Relaxed surfaces of NbMn (Pm-3m)

Miller indices refer to the conventional cell with roughly a = 3.1 Å. A slab's termination, or an adsorbate's site, needn't be the most stable one. Unless it was free, the lattice is the bulk crystal's, which may come from another functional.

A (110) slab (7 Mn and 7 Nb atoms), relaxed in r2SCAN:
14
Lattice="3.051 0 0 0 4.3148 0 0 0 27.7243" pbc="T T F"
Nb 0 0 7.38
Mn 1.525 2.157 7.585
Mn 1.525 0 9.541
Nb 0 2.157 9.536
Nb 0 0 11.704
Mn 1.525 2.157 11.721
Mn 1.525 0 13.862
Nb 0 2.157 13.862
Nb 0 0 16.02
Mn 1.525 2.157 16.004
Mn 1.525 0 18.184
Nb 0 2.157 18.188
Mn 1.525 2.157 20.139
Nb 0 0 20.344

A (211) slab (13 Mn and 13 Nb atoms), relaxed in r2SCAN:
26
Lattice="4.3148 0 0 0 5.2845 0 0 0 29.7268" pbc="T T F"
Nb 0 5.205 7.504
Mn 0 2.719 7.665
Nb 2.157 3.484 8.575
Mn 2.157 0.773 8.662
Nb 0 1.787 9.867
Mn 0 4.439 9.871
Mn 2.157 2.651 11.124
Nb 2.157 5.276 11.114
Mn 0 0.88 12.387
Nb 0 3.523 12.385
Nb 2.157 1.754 13.617
Mn 2.157 4.398 13.619
Nb 0 0 14.863
Mn 0 2.642 14.863
Mn 2.157 0.886 16.107
Nb 2.157 3.53 16.11
Nb 0 1.761 17.342
Mn 0 4.404 17.34
Nb 2.157 0.008 18.613
Mn 2.157 2.634 18.603
Mn 0 0.845 19.856
Nb 0 3.498 19.86
Mn 2.157 4.512 21.065
Nb 2.157 1.801 21.152
Mn 0 2.566 22.061
Nb 0 0.079 22.223

A (210) slab (22 Mn and 22 Nb atoms), relaxed in r2SCAN:
44
Lattice="3.051 0 0 0 13.6445 0 0 0 29.7889" pbc="T T F"
Mn 1.525 13.201 7.671
Nb 0 1.397 8.09
Nb 0 8.364 8.164
Mn 1.525 10.082 8.858
Mn 1.525 3.364 8.962
Nb 0 5.388 9.338
Nb 0 12.277 9.364
Mn 1.525 7.487 10.071
Mn 1.525 0.675 10.177
Nb 0 2.726 10.816
Nb 0 9.56 10.84
Mn 1.525 4.804 11.457
Mn 1.525 11.599 11.505
Nb 0 6.807 12.127
Nb 0 13.629 12.159
Mn 1.525 2.044 12.876
Mn 1.525 8.86 12.865
Nb 0 4.098 13.526
Nb 0 10.917 13.545
Mn 1.525 6.142 14.193
Mn 1.525 12.955 14.221
Nb 0 1.364 14.894
Nb 0 8.187 14.894
Mn 1.525 3.419 15.568
Mn 1.525 10.231 15.596
Nb 0 5.456 16.244
Nb 0 12.276 16.263
Mn 1.525 0.685 16.913
Mn 1.525 7.513 16.924
Nb 0 2.744 17.63
Nb 0 9.567 17.662
Mn 1.525 4.774 18.283
Mn 1.525 11.569 18.332
Nb 0 6.814 18.948
Nb 0 0.003 18.973
Mn 1.525 2.054 19.612
Mn 1.525 8.886 19.718
Nb 0 4.096 20.425
Nb 0 10.985 20.451
Mn 1.525 13.009 20.827
Mn 1.525 6.292 20.931
Nb 0 8.009 21.625
Nb 0 1.332 21.699
Mn 1.525 3.173 22.118

A (111) slab (18 Mn and 18 Nb atoms), relaxed in r2SCAN:
36
Lattice="4.3148 0 0 0 7.4734 0 0 0 30.6334" pbc="T T F"
Mn 0 7.461 7.791
Nb 2.157 6.192 8.342
Nb 0 2.551 8.353
Mn 2.157 1.27 9.18
Mn 0 4.932 9.234
Nb 0 0.004 10.029
Nb 2.157 3.721 9.96
Mn 0 2.49 10.873
Mn 2.157 6.231 10.886
Nb 2.157 1.255 11.798
Nb 0 4.97 11.792
Mn 2.157 3.733 12.673
Mn 0 7.472 12.705
Nb 0 2.489 13.565
Nb 2.157 6.229 13.556
Mn 2.157 1.252 14.444
Mn 0 4.977 14.438
Nb 0 0 15.317
Nb 2.157 3.737 15.317
Mn 0 2.497 16.196
Mn 2.157 6.221 16.189
Nb 2.157 1.244 17.077
Nb 0 4.985 17.068
Mn 0 0.001 17.929
Mn 2.157 3.74 17.96
Nb 0 2.503 18.841
Nb 2.157 6.218 18.836
Mn 2.157 1.243 19.748
Mn 0 4.983 19.76
Nb 0 7.47 20.605
Nb 2.157 3.752 20.674
Mn 0 2.541 21.399
Mn 2.157 6.204 21.454
Nb 2.157 1.281 22.292
Nb 0 4.923 22.281
Mn 0 0.012 22.842
